Relaxed surfaces of YLa2MgO5Cl (P21/c)

Miller indices refer to the conventional cell with roughly a = 19.0 Å, b = 5.7 Å, c = 5.7 Å, beta = 92.0°. A slab's termination, or an adsorbate's site, needn't be the most stable one. Unless it was free, the lattice is the bulk crystal's, which may come from another functional.

A (100) slab (4 Cl, 8 La, 4 Mg, 20 O and 4 Y atoms), relaxed in r2SCAN+rVV10:
40
Lattice="5.679 0 0 0 5.7114 0 0 0 32.9336" pbc="T T F"
Cl 2.868 1.279 7.747
Cl 5.651 4.135 7.747
La 5.641 1.279 9.171
La 2.877 4.135 9.171
O 1.429 2.7 10.358
O 1.411 5.556 10.358
O 4.262 2.716 10.493
O 4.256 5.571 10.493
La 2.753 1.272 11.676
La 0.087 4.128 11.676
O 1.279 2.669 13.368
O 1.561 5.524 13.368
Mg 0.01 1.052 13.874
Mg 2.829 3.907 13.874
O 4.096 2.324 13.961
O 4.423 5.179 13.961
Y 2.734 0.86 15.148
Y 0.105 3.715 15.148
O 0.636 1.43 15.748
O 2.204 4.286 15.748
O 3.476 0.816 17.186
O 5.043 3.672 17.186
Y 5.574 1.387 17.786
Y 2.945 4.243 17.786
O 1.583 2.779 18.973
O 1.256 5.634 18.973
Mg 2.85 1.195 19.059
Mg 5.669 4.051 19.059
O 4.4 2.434 19.565
O 4.118 5.289 19.565
La 5.592 0.974 21.257
La 2.926 3.83 21.257
O 1.417 2.387 22.441
O 1.423 5.242 22.441
O 4.25 2.402 22.575
O 4.268 5.258 22.575
La 2.802 0.967 23.763
La 0.038 3.823 23.763
Cl 0.028 0.967 25.187
Cl 2.811 3.823 25.187

A (11-2) slab (20 Cl, 40 La, 20 Mg, 100 O and 20 Y atoms), relaxed in r2SCAN+rVV10:
200
Lattice="12.7132 0 0 -5.2106 19.2783 0 0 0 28.16" pbc="T T F"
Cl 6.714 7.366 6.739
Cl 0.799 10.479 7.331
O -1.505 14.97 7.93
La 1.988 7.966 8.079
Y 4.53 1.579 8.206
La 8.173 5.307 8.213
Mg -0.627 16.722 8.237
O -0.457 18.759 8.163
O 6.598 2.993 8.33
La -0.767 12.904 8.447
O 3.682 14.963 8.504
La 5.924 15.287 8.536
O 2.426 1.207 8.639
O 3.799 6.968 8.607
Cl 5.561 11.068 8.637
O -0.072 3.301 8.737
O 9.958 6.615 8.696
O 7.961 16.91 8.908
Mg 1.828 3.003 8.982
O 1.156 13.523 9.134
O 1.092 16.625 9.135
O 3.745 3.575 9.224
O 7.62 13.896 9.159
Y 8.213 1.937 9.343
O 9.54 3.801 9.267
La 5.63 8.124 9.335
Mg 3.061 16.713 9.325
La -0.997 5.283 9.487
Y -3.308 18.571 9.469
O 1.061 6.767 9.588
La 3.277 12.945 9.579
O 2.73 19.07 9.64
La -3.236 15.14 9.683
Cl -2.935 10.98 9.773
O 7.379 6.616 9.869
O 5.053 17.047 9.91
O -1.675 17.108 9.974
Mg 5.654 3.381 10.086
Y 0.616 18.495 10.19
O 5.187 1.407 10.3
Cl 2.994 9.485 10.261
O 5.249 13.965 10.449
O 0.116 0.029 10.515
Y 12.095 2.056 10.495
La 9.413 7.987 10.502
O -1.311 13.798 10.504
La 3.183 5.591 10.616
Mg 6.9 17.451 10.55
O 9.934 1.516 10.886
O 1.53 3.225 10.927
La 0.68 15.071 10.889
O 7.466 3.249 11.047
La 7.047 12.697 11.029
O -1.329 7.008 11.218
Mg 9.521 3.446 11.347
O 4.964 7.037 11.267
Cl 0.515 11.236 11.391
O 2.659 16.855 11.403
Y 4.147 18.689 11.397
O 11.454 4.043 11.531
Y 3.393 2.152 11.57
Cl 7.032 9.54 11.573
O -4.002 16.949 11.586
O 2.59 13.894 11.654
O 8.934 13.887 11.729
O 4.763 4.119 11.75
La 0.559 8.217 11.845
Mg -2.011 17.359 11.906
O 2.76 0.068 11.993
La 6.767 5.725 12.161
La 4.423 15.307 12.218
O -0.009 17.605 12.229
O 2.373 6.906 12.443
O 6.016 17.756 12.377
O 8.793 6.905 12.482
La -1.873 12.73 12.452
Cl 4.501 11.455 12.625
Mg 0.658 3.561 12.652
Y -4.598 18.92 12.741
O 7.766 0.167 12.888
O -0.101 1.725 12.856
Cl -2.047 9.623 12.919
Y 7.03 2.229 13.001
O 0.057 14.147 13.047
O 6.402 14.21 13.07
Mg 1.844 17.544 13.07
La 4.32 8.334 13.174
O 4.885 1.748 13.348
O 9.181 3.499 13.301
La 10.8 5.886 13.304
O 2.49 3.527 13.491
La 8.369 15.396 13.47
La 1.933 12.909 13.713
Mg 4.494 3.674 13.83
O -0.071 7.255 13.837
O 6.28 7.241 13.88
O -2.3 17.111 13.895
Cl 8.236 11.609 13.975
Y -0.838 18.992 13.956
O 6.446 4.244 14.082
O 3.681 17.146 14.078
Y 10.965 2.398 14.204
Cl 1.89 9.78 14.185
O -0.287 4.278 14.265
O -2.515 14.135 14.323
O 3.846 14.149 14.28
Mg 5.633 17.716 14.33
La 8.193 8.48 14.447
La 1.757 5.993 14.69
O 7.637 17.863 14.669
O 10.452 0.364 14.812
La -0.673 15.503 14.856
O 0.945 17.89 14.859
La 5.806 13.056 14.986
Mg 8.283 3.845 15.09
O 3.724 7.179 15.09
O 10.069 7.243 15.113
Cl -0.54 11.766 15.241
Y 3.096 19.161 15.159
O 2.725 0.386 15.304
O 7.571 1.945 15.272
Y 2.011 2.47 15.419
Cl 5.625 9.935 15.535
Mg -3.245 17.828 15.508
La -0.714 8.66 15.708
O 1.334 14.485 15.678
O 7.754 14.483 15.717
O 4.11 3.634 15.783
O 10.136 3.784 15.931
La 5.704 6.082 15.942
La 3.36 15.665 15.999
O -0.137 2.043 16.167
Mg -0.575 4.031 16.254
La -3.146 13.173 16.315
O 1.193 7.503 16.431
O 5.363 17.271 16.41
O 7.536 7.495 16.506
O 1.416 4.44 16.574
Cl 3.094 11.85 16.587
O -1.327 17.347 16.629
Y 6.734 19.238 16.59
Y 5.98 2.7 16.763
O 7.467 4.535 16.757
Cl 9.612 10.154 16.769
Mg 0.605 17.943 16.813
O -1.257 14.381 16.942
O 5.162 14.353 16.893
La 3.08 8.692 17.131
O 2.661 18.141 17.113
O -4.117 18.165 17.233
O 5.403 0.595 17.274
La 9.446 6.319 17.271
La 6.944 15.799 17.544
O 2.508 2.082 17.645
Mg 3.226 3.939 17.61
Y 3.242 0.055 17.665
O 4.877 7.425 17.711
O -1.276 7.592 17.656
La 0.714 13.403 17.658
O 10.15 0.704 17.861
Cl 7.133 11.904 17.899
Y 9.511 2.895 17.97
Mg 4.473 18.008 18.074
O -0.911 4.282 18.186
O 5.074 4.343 18.25
O 2.748 14.773 18.291
Cl 0.348 10.409 18.387
O 7.396 2.32 18.52
La 0.649 6.25 18.477
La 6.849 8.445 18.581
O -3.648 14.623 18.572
Y 0.721 2.819 18.691
La -1.59 16.106 18.673
Y 7.124 0.174 18.817
Mg 7.066 4.677 18.835
La 4.497 13.265 18.825
O 0.587 17.588 18.893
O 6.382 17.815 18.936
O 9.035 4.765 19.025
O 2.506 7.494 19.001
O 8.97 7.867 19.026
Mg -4.414 18.386 19.178
O 2.166 4.479 19.252
O -2.515 18.088 19.423
O 0.197 0.905 19.521
Cl 4.566 10.322 19.523
O 0.169 14.775 19.464
La 4.202 6.102 19.624
O 6.328 14.422 19.553
O 6.445 6.426 19.656
La -1.819 8.485 19.713
O 3.529 18.397 19.83
Mg 10.754 4.668 19.923
La 1.954 16.083 19.947
Y 10.807 0.532 19.954
O 10.584 2.631 19.997
La 8.138 13.424 20.081
O -1.082 6.42 20.23
Cl 9.328 10.911 20.829
Cl 3.413 14.024 21.421

A (211) slab (12 Cl, 24 La, 12 Mg, 60 O and 12 Y atoms), relaxed in r2SCAN+rVV10:
120
Lattice="8.0543 0 0 -0.2618 20.8527 0 0 0 27.379" pbc="T T F"
O 2.853 12.559 8.08
O 6.847 12.848 8.058
Mg 0.8 13.145 8.122
Mg 4.848 13.049 8.155
O 4.991 9.158 8.618
Cl 0.962 4.603 8.662
Cl 4.984 4.587 8.655
O 0.947 9.345 8.754
O 1.379 14.864 8.815
La 3.037 10.346 9.015
La 6.911 10.401 9.176
O 0.914 1.399 9.425
O 4.979 1.41 9.42
O 4.746 14.636 9.396
O 4.961 11.89 9.803
La 2.93 2.439 9.895
La 6.993 2.506 9.894
Y 1.075 16.556 9.942
La 4.983 7.302 10.031
La 0.988 7.353 9.996
O 0.643 12.453 10.006
Y 5.028 16.745 9.972
O 3.103 17.846 10.076
Y 2.768 13.646 10.177
Y 6.702 13.626 10.323
O 6.453 18.477 10.262
O 7.005 8.352 10.452
O 2.998 8.475 10.526
O 7.142 15.756 10.687
La 4.757 20.276 10.658
La 0.592 20.24 10.79
O 2.924 0.448 11.206
O 6.987 0.567 11.276
Cl 3.003 5.303 11.376
Cl 7.007 5.287 11.402
O 2.249 15.418 11.469
O 2.827 11.83 11.635
O 6.883 11.07 11.726
Mg 4.83 11.625 11.738
Mg 0.817 11.598 11.751
O 0.838 17.871 11.902
Mg 2.849 17.293 12.038
Mg 6.957 17.301 11.963
O 4.871 16.984 12.18
O 5.547 13.44 12.292
Cl 0.982 2.827 12.359
Cl 4.97 2.799 12.373
O 0.97 7.584 12.358
O 5.028 7.697 12.422
La 7.073 8.815 12.796
La 2.943 8.756 12.929
O 4.705 20.385 13.016
O 0.611 13.113 13.103
O 0.68 20.545 13.107
O 1.087 10.358 13.385
Y 1.075 15.217 13.409
Y 4.986 15.143 13.524
La 2.99 0.794 13.6
La 6.967 0.778 13.649
O 4.603 10.896 13.61
La 5.058 5.702 13.73
La 0.982 5.687 13.779
O 7.16 16.437 13.769
Y 6.777 12.19 13.855
Y 2.634 12.116 13.97
O 2.623 16.975 13.994
O 3.029 6.788 14.272
O 3.099 14.22 14.276
O 7.059 6.948 14.363
La 0.766 18.578 14.45
La 4.691 18.518 14.583
Cl 2.99 3.653 15.02
Cl 7.055 3.681 15.006
O 6.735 19.636 14.957
O 2.739 19.749 15.021
O 6.217 13.893 15.087
O 6.893 10.349 15.199
Mg 0.861 10.04 15.34
Mg 4.807 10.032 15.416
O 2.871 9.462 15.477
Mg 2.893 15.735 15.628
Mg 6.934 15.708 15.641
O 0.882 15.503 15.744
O 4.881 16.263 15.653
O 1.461 11.915 15.91
Cl 0.968 1.177 16.003
Cl 5.018 1.194 15.977
O 5.039 5.913 16.103
O 1.047 6.032 16.173
La 3.117 7.093 16.588
La 7.007 7.057 16.721
O 4.621 11.577 16.692
O 0.712 18.858 16.853
O 4.759 18.981 16.927
O 5.31 8.856 17.117
Y 5.062 13.707 17.056
Y 0.941 13.687 17.202
O 0.606 9.487 17.303
La 6.781 20.031 17.348
Y 6.736 10.588 17.407
Y 2.634 10.777 17.437
O 3.066 14.88 17.372
La 2.721 19.98 17.383
La 1.042 4.042 17.484
La 5.033 3.974 17.485
O 6.803 15.443 17.576
O 3.058 5.081 17.954
O 7.046 5.07 17.959
O 7.018 12.697 17.983
La 4.853 16.932 18.203
La 0.673 16.987 18.364
O 2.331 12.47 18.564
O 2.763 17.989 18.625
Cl 3.009 1.877 18.717
Cl 7.042 1.893 18.724
O 6.773 18.175 18.761
Mg 6.915 14.284 19.224
Mg 2.91 14.188 19.257
O 4.917 14.486 19.321
O 0.857 14.774 19.299

A (011) slab (12 Cl, 24 La, 12 Mg, 60 O and 12 Y atoms), relaxed in r2SCAN+rVV10:
120
Lattice="8.0543 0 0 -0.216 19.1443 0 0 0 26.3163" pbc="T T F"
La 5.03 4.688 8.024
Cl 4.947 8.494 7.967
Cl 0.96 8.57 7.963
O 2.98 12.505 7.975
O 6.972 12.555 7.973
O 2.928 5.607 8.104
O 6.98 5.82 8.057
O 6.726 2.823 8.181
La 0.857 4.672 8.158
Mg 0.812 16.404 8.194
O 3.325 2.29 8.266
La 0.931 11.528 8.264
La 4.991 11.472 8.251
O 6.861 16.163 8.274
Mg 4.869 16.341 8.288
O 1.335 18.25 8.259
O 2.879 15.919 8.355
Y 5.233 1.218 8.637
Y 1.254 1.079 8.67
O 4.773 18.229 8.915
O 7.394 0.603 9.787
O 1.046 3.068 9.947
La 2.973 7.137 9.912
La 3.003 14.097 9.906
Y 2.775 17.632 9.949
O 4.977 5.776 10.007
O 0.917 5.994 10.027
La 6.951 7.181 9.972
La 6.93 14.18 9.99
O 4.982 12.8 10.074
O 0.937 12.912 10.063
Mg 7.161 2.544 10.247
Cl 7.002 10.29 10.229
O 4.966 15.761 10.227
O 0.705 16.284 10.196
Y 6.743 17.609 10.17
Mg 3.071 2.587 10.29
Cl 2.951 10.301 10.258
O 2.488 0.641 10.476
O 5.093 2.404 10.517
O 2.838 16.612 11.974
O 5.479 18.265 11.982
La 0.994 4.732 12.066
O 6.966 5.911 12.082
O 2.985 6.024 12.061
Cl 4.996 8.49 12.112
O 7.007 12.953 12.12
O 2.963 13.074 12.147
Mg 0.841 16.337 12.146
Mg 4.824 16.332 12.109
O 7.375 2.572 12.21
O 2.836 3.066 12.2
La 4.934 4.698 12.214
Cl 0.932 8.492 12.153
La 0.968 11.725 12.208
La 4.974 11.736 12.235
Y 1.258 1.209 12.331
O 6.896 15.974 12.293
Y 5.195 1.185 12.48
O 0.606 18.278 12.764
O 3.319 0.641 13.552
Y 6.785 17.733 13.836
O 5.084 2.944 14.023
Y 2.668 17.71 13.986
La 2.958 7.193 14.109
La 7.006 7.183 14.081
La 7.046 14.221 14.102
O 1.09 15.852 14.117
O 4.605 16.346 14.107
Mg 3.084 2.582 14.17
Mg 7.156 2.586 14.207
O 0.963 5.845 14.17
O 4.973 5.965 14.197
Cl 2.993 10.426 14.163
Cl 6.984 10.429 14.204
O 5.014 13.008 14.234
La 2.932 14.186 14.25
O 6.5 0.654 14.334
O 1.087 2.306 14.343
O 0.94 12.894 14.255
O 6.887 16.514 15.799
O 1.437 18.277 15.841
Mg 0.854 16.332 16.026
Y 5.236 1.309 16.147
O 3.22 2.634 16.12
O 7.014 3.157 16.089
Cl 0.975 8.618 16.058
Cl 4.978 8.629 16.087
Mg 4.819 16.375 16.069
O 6.997 6.118 16.243
La 5.05 4.738 16.326
O 2.988 6.006 16.254
La 5.029 11.737 16.345
O 3.009 12.925 16.289
O 7.003 13.142 16.31
Y 1.151 1.286 16.367
La 0.922 4.821 16.41
La 0.952 11.781 16.404
O 2.88 15.851 16.37
O 4.586 18.315 16.529
O 7.206 0.689 17.401
Y 2.672 17.839 17.646
Y 6.746 17.701 17.68
Mg 7.111 2.577 18.028
O 5.119 2.756 18.042
O 1.047 2.999 17.961
O 0.6 16.628 18.05
O 2.591 0.668 18.058
Mg 3.114 2.514 18.122
La 2.995 7.39 18.052
La 6.989 7.447 18.065
O 5.254 16.096 18.135
O 0.997 13.312 18.212
La 3.068 14.246 18.159
O 0.946 6.414 18.341
O 5.008 6.363 18.344
Cl 7.033 10.425 18.349
O 5 13.098 18.26
La 6.95 14.231 18.292
Cl 2.965 10.348 18.354

A (111) slab (12 Cl, 24 La, 12 Mg, 60 O and 12 Y atoms), relaxed in r2SCAN+rVV10:
120
Lattice="8.0543 0 0 3.7882 19.6074 0 0 0 27.0943" pbc="T T F"
O 0.935 4.633 7.941
O 4.913 4.655 7.925
O 2.859 14.61 8.122
O 6.858 14.883 8.095
Mg 4.857 15.108 8.136
Mg 8.869 15.215 8.106
La 6.936 5.619 8.382
La 2.942 5.691 8.384
O 9.498 17.01 8.493
Cl 7.022 8.565 8.572
Cl 2.941 8.652 8.583
O 4.767 16.856 9.116
O 5.009 11.402 9.18
O 8.98 11.625 9.328
La 3.039 12.545 9.346
O 7.415 0.565 9.365
O 2.739 1.113 9.428
Y 9.149 18.791 9.418
Y 5.055 18.972 9.42
La 6.904 12.653 9.531
La 0.962 2.838 9.59
La 4.86 2.804 9.742
O 6.927 3.944 9.921
O 2.948 4.073 9.978
O 4.913 14.261 9.963
O 8.728 14.862 10.078
Y 10.858 15.963 10.066
Y 6.698 15.96 10.242
O 7.167 18.119 10.274
Cl 4.984 6.502 10.511
Cl 8.975 6.464 10.54
La 4.982 9.701 10.741
La 9.023 9.76 10.702
O 6.986 10.823 11.117
O 10.352 17.927 11.078
O 5.121 0.765 11.177
O 3.002 10.947 11.15
Mg 3.181 0.221 11.323
Mg 7.147 0.262 11.388
O 4.9 19.58 11.544
O 2.819 14.42 11.812
O 0.913 3.396 11.862
O 4.959 3.573 11.93
O 6.88 13.74 11.938
Mg 4.815 14.249 11.916
Mg 8.874 14.232 11.918
O 5.526 16.132 12.2
La 2.928 4.737 12.31
La 7 4.745 12.263
Cl 2.998 7.903 12.681
Cl 7.004 7.892 12.712
O 8.669 15.931 13.041
Y 9.146 18.049 13.033
O 9.02 10.343 13.106
O 5.015 10.463 13.168
Y 4.98 17.989 13.182
O 7.155 19.296 13.228
La 7.063 11.63 13.319
O 6.931 0.254 13.364
La 2.932 11.603 13.436
La 5.044 1.906 13.658
O 9.099 13.255 13.731
La 0.912 1.879 13.776
O 2.961 3.046 13.927
O 4.609 13.821 13.866
Y 6.783 15.127 13.913
O 7.01 3.166 13.988
Y 10.673 15.067 14.062
O 11.149 17.185 14.054
Cl 4.978 5.606 14.414
Cl 9.026 5.617 14.382
La 5.047 8.772 14.784
La 9.03 8.764 14.831
O 6.237 16.984 14.894
O 3.017 9.935 15.164
O 7.063 10.113 15.233
Mg 6.949 18.867 15.179
Mg 10.944 18.884 15.176
O 4.884 19.376 15.156
O 8.945 18.696 15.282
O 6.864 13.536 15.551
Mg 8.883 13.247 15.707
Mg 4.794 13.288 15.771
O 4.973 2.561 15.944
O 2.855 12.744 15.918
O 0.989 2.686 15.977
O 9.466 15.189 16.017
La 7.007 3.749 16.392
La 2.994 3.808 16.353
Cl 2.992 7.006 16.583
Cl 7.055 7.045 16.554
O 4.597 14.998 16.82
Y 5.066 17.156 16.852
Y 8.96 17.153 17.028
O 11.09 18.254 17.016
O 5.028 9.436 17.116
O 6.851 18.855 17.131
O 9.103 9.565 17.173
La 3.115 10.705 17.352
La 7.014 10.671 17.504
La 1.071 0.856 17.563
La 4.937 0.964 17.749
O 5.237 12.396 17.666
O 8.615 12.943 17.729
Y 6.709 14.145 17.675
Y 10.669 14.325 17.677
O 7.05 1.884 17.767
O 2.966 2.107 17.915
O 6.997 16.26 17.979
Cl 5.035 4.856 18.511
Cl 9.008 4.943 18.522
O 10.32 16.106 18.601
La 5.034 7.818 18.71
La 9.094 7.89 18.713
Mg 10.949 17.902 18.989
Mg 6.907 18.008 18.958
O 4.906 18.233 18.999
O 8.905 18.506 18.972
O 3.063 8.854 19.169
O 7.041 8.876 19.153

A (010) slab (8 Cl, 16 La, 8 Mg, 40 O and 8 Y atoms), relaxed in r2SCAN+rVV10 with the first 30 atoms held:
80
Lattice="5.7114 0 0 -0.3047 19.1431 0 0 0 26.9912" pbc="T T F"
Y 1.692 1.319 11.97
La 1.282 4.788 11.992
La 1.276 11.847 12.043
Mg 4.356 2.593 12.065
La 4.131 7.296 12.109
Cl 1.275 8.647 12.091
Cl 4.131 10.496 12.061
Mg 1.051 16.55 12.086
La 4.125 14.355 12.16
Y 3.715 17.824 12.181
O 1.43 18.424 12.711
O 0.228 2.508 13.332
O 2.668 16.046 13.355
O 2.694 5.974 13.492
O 5.55 5.974 13.499
O -0.159 13.038 13.486
O 2.697 13.038 13.505
O -0.188 16.046 13.636
O 3.083 2.508 13.659
O 4.286 18.424 14.28
La 1.269 14.355 14.831
Y 0.859 17.824 14.81
Mg 1.5 2.593 14.926
La 1.275 7.296 14.882
Cl 4.131 8.647 14.9
Cl 1.276 10.496 14.931
La 4.132 11.847 14.948
Mg 3.907 16.55 14.905
Y 4.547 1.319 15.021
La 4.138 4.788 14.999
Cl 4.158 7.505 7.97
O 0.351 16.179 8.188
Cl 1.251 11.459 8.258
O 3.453 2.682 8.362
O 1.076 4.747 8.584
O 3.665 14.399 8.571
La 1.301 6.845 9.036
O 4.312 18.27 8.963
Mg 4.144 16.299 9.111
La 4.1 12.315 9.152
La 1.36 14.517 9.164
Mg 1.644 2.895 9.259
La 4.255 4.614 9.266
Y 4.52 1.196 9.449
Y 0.775 17.869 9.364
O 1.186 0.898 9.731
O 5.546 3.058 10.531
O 2.303 16.481 10.452
O 2.778 6.13 10.587
O -0.112 13.198 10.599
O 5.561 6.188 10.673
O 2.687 13.046 10.73
O 5.197 16.546 10.913
O 2.72 3.162 10.977
O 3.95 0.714 11.531
O 1.095 0.714 15.46
O 5.575 3.162 16.015
O 2.341 16.546 16.078
O 2.705 6.188 16.318
O -0.169 13.046 16.261
O -0.078 6.13 16.405
O 2.744 13.198 16.392
O 2.69 3.058 16.46
O 5.159 16.481 16.539
O 4.041 0.898 17.26
Y 1.664 1.196 17.542
Y 3.63 17.869 17.628
Mg 4.5 2.895 17.732
La 1.4 4.614 17.726
La 1.244 12.315 17.839
La 4.215 14.517 17.827
Mg 1.288 16.299 17.88
La 4.157 6.845 17.955
O 1.456 18.27 18.028
O 3.931 4.747 18.407
O 0.809 14.399 18.42
O 0.597 2.682 18.629
Cl 4.107 11.459 18.734
O 3.207 16.179 18.803
Cl 1.303 7.505 19.022

A (110) slab (8 Cl, 16 La, 8 Mg, 40 O and 8 Y atoms), relaxed in r2SCAN+rVV10 with the first 30 atoms held:
80
Lattice="5.7114 0 0 -0.3047 19.9677 0 0 0 27.5114" pbc="T T F"
O 1.43 17.482 11.438
O -0.188 14.939 11.648
La 4.132 10.541 11.712
Mg 4.356 0.874 11.761
La 1.282 2.999 12.315
La 1.269 12.978 12.313
O 4.286 17.036 12.942
O 0.228 0.432 12.951
Mg 3.907 15.062 13.008
La 4.131 5.37 13.14
O 3.083 0.339 13.265
Y 0.859 16.31 13.279
O -0.143 11.415 13.414
O 2.713 11.413 13.421
Cl 1.275 6.67 13.507
Cl 4.131 8.452 14.004
O 2.694 3.71 14.09
O 5.55 3.708 14.097
O 2.323 14.783 14.247
Y 4.243 18.78 14.232
La 1.276 9.752 14.371
Mg 1.5 0.061 14.503
O 5.179 14.69 14.56
O 0.817 18.054 14.569
La 4.138 2.144 15.198
La 4.125 12.123 15.197
La 1.275 4.581 15.799
Mg 1.051 14.248 15.75
O 5.595 0.183 15.863
O 3.672 17.607 16.073
Cl 4.111 11.792 7.62
O 3.665 2.018 8.233
Y 4.776 0.342 8.862
La 1.252 11.883 8.885
O 1.19 0.088 8.997
Mg 1.808 2.01 9.076
O 1.162 3.946 9.064
Cl 4.198 6.721 9.149
O 1.425 14.018 9.062
O 4.768 16.118 9.359
La 4.335 3.661 9.675
La 4.038 13.957 9.746
La 1.358 5.885 10.102
Mg 0.892 15.652 10.179
O 5.542 1.776 10.478
O 5.484 12.086 10.611
O 3.672 19.261 10.572
O 2.707 12.019 10.662
O 2.733 1.79 10.888
Cl 1.267 9.089 10.932
Y 3.684 17.113 10.907
Y 1.366 19.719 11.163
O 2.816 4.729 11.379
O 2.689 15.057 11.388
O 5.589 4.754 11.465
O 5.529 10.368 16.047
O 2.717 0.066 16.123
O 2.591 10.393 16.133
Y 3.736 15.371 16.348
Cl 4.14 6.033 16.58
O 2.673 13.332 16.623
Y 1.418 17.977 16.604
O 2.7 3.103 16.849
O 5.634 3.036 16.901
O 1.431 15.829 16.94
O -0.135 13.346 17.033
Mg 4.21 19.438 17.333
La 4.049 9.238 17.409
La 1.369 1.165 17.765
La 1.072 11.461 17.837
O 0.334 18.972 18.153
O 3.981 1.104 18.449
Cl 1.209 8.402 18.362
O 4.245 11.176 18.448
Mg 3.599 13.112 18.436
O 4.217 15.034 18.514
La 4.154 3.239 18.626
Y 0.631 14.78 18.649
O 1.742 13.105 19.278
Cl 1.296 3.331 19.891

A (10-1) slab (12 Cl, 24 La, 12 Mg, 60 O and 12 Y atoms), relaxed in r2SCAN+rVV10:
120
Lattice="5.679 0 0 0 19.892 0 0 0 33.0541" pbc="T T F"
La 5.541 14.946 8.113
O 0.911 17.027 8.117
Cl 5.632 8.787 8.899
O 4.312 13.293 9.056
Mg 2.562 17.128 9.134
O 1.278 13.701 9.163
La 2.793 7.507 9.281
O 3.419 18.862 9.335
O 1.845 2.566 9.542
O 4.249 16.155 9.705
Y 5.452 18.126 9.674
Cl 2.802 10.465 9.836
O 4.132 5.98 10.029
O 1.409 6.056 10.061
La 0.032 11.84 10.082
Y 2.65 0.726 10.31
O 0.511 0.162 10.404
Mg 0.195 2.117 10.507
La 2.943 14.132 10.719
O 1.547 16.704 10.778
La 2.72 4.291 10.945
O 4.164 1.882 11.542
La 5.609 6.627 11.72
O 4.278 12.499 11.849
O 1.427 12.664 11.887
Mg 0.022 16.189 11.898
O 5.009 18.044 12.022
O 1.291 2.13 12.173
Cl 2.829 7.957 12.193
Y 2.918 17.363 12.406
Cl 0.004 9.686 12.514
Y 0.135 0.115 12.671
O 4.074 15.371 12.728
O 4.228 4.951 12.767
O 1.401 5.08 12.776
O 2.331 19.455 12.786
La 2.798 10.997 12.894
Mg 2.871 1.496 13.191
O 1.221 15.862 13.428
La 5.585 13.339 13.599
La 0.052 3.467 13.832
O 4.456 0.988 14.301
La 2.847 5.823 14.503
Mg 2.849 15.383 14.509
O 4.251 11.704 14.651
O 1.407 11.85 14.68
O 3.448 17.32 14.716
O 1.614 1.375 14.823
Cl 5.648 7.124 14.883
Y 5.573 16.595 15.094
Y 2.763 19.321 15.309
Cl 2.82 8.903 15.397
O 4.424 14.604 15.513
O 4.236 4.178 15.579
O 1.389 4.3 15.596
O 0.615 18.605 15.59
La 0.039 10.178 15.726
Mg 0.028 0.646 15.848
O 1.598 15.069 16.076
La 2.927 12.544 16.394
La 2.752 2.691 16.66
O 4.081 0.165 16.978
Mg 5.651 14.588 17.206
La 5.64 5.057 17.328
O 1.255 0.631 17.541
O 4.29 10.935 17.458
O 1.443 11.056 17.475
O 5.065 16.522 17.464
Cl 2.859 6.332 17.657
Y 2.916 15.806 17.745
Y 0.106 18.532 17.961
Cl 0.031 8.111 18.171
O 4.065 13.86 18.231
O 2.231 17.807 18.338
O 4.272 3.384 18.374
O 1.428 3.531 18.403
Mg 2.83 19.744 18.545
La 2.832 9.412 18.551
O 1.223 14.247 18.753
La 5.627 11.768 19.222
La 0.094 1.896 19.455
O 4.458 19.264 19.626
Mg 2.808 13.739 19.863
La 2.881 4.238 20.16
O 4.278 10.154 20.278
O 1.451 10.284 20.288
O 3.348 15.672 20.268
O 1.605 19.756 20.326
Y 5.544 15.12 20.383
Cl 5.675 5.549 20.541
Y 2.761 17.764 20.648
Cl 2.85 7.278 20.861
O 4.388 13.105 20.881
O 0.67 17.083 21.032
O 4.252 2.571 21.167
O 1.401 2.735 21.205
Mg 5.657 18.938 21.156
La 0.07 8.608 21.335
O 1.515 13.352 21.512
La 2.959 10.944 22.109
La 2.736 1.102 22.335
O 4.132 18.422 22.276
Mg 5.484 13.118 22.547
Y 3.029 14.509 22.744
O 5.168 15.073 22.65
La 5.647 3.395 22.972
O 4.27 9.179 22.993
O 1.547 9.255 23.025
Cl 2.878 4.77 23.219
O 1.43 18.972 23.35
Y 0.227 17.001 23.38
O 3.834 12.669 23.512
O 2.26 16.265 23.719
La 2.886 7.728 23.773
O 4.402 1.533 23.891
Mg 3.117 17.998 23.921
O 1.367 1.941 23.998
Cl 0.047 6.447 24.155
La 0.138 0.289 24.941
O 4.768 18.1 24.937
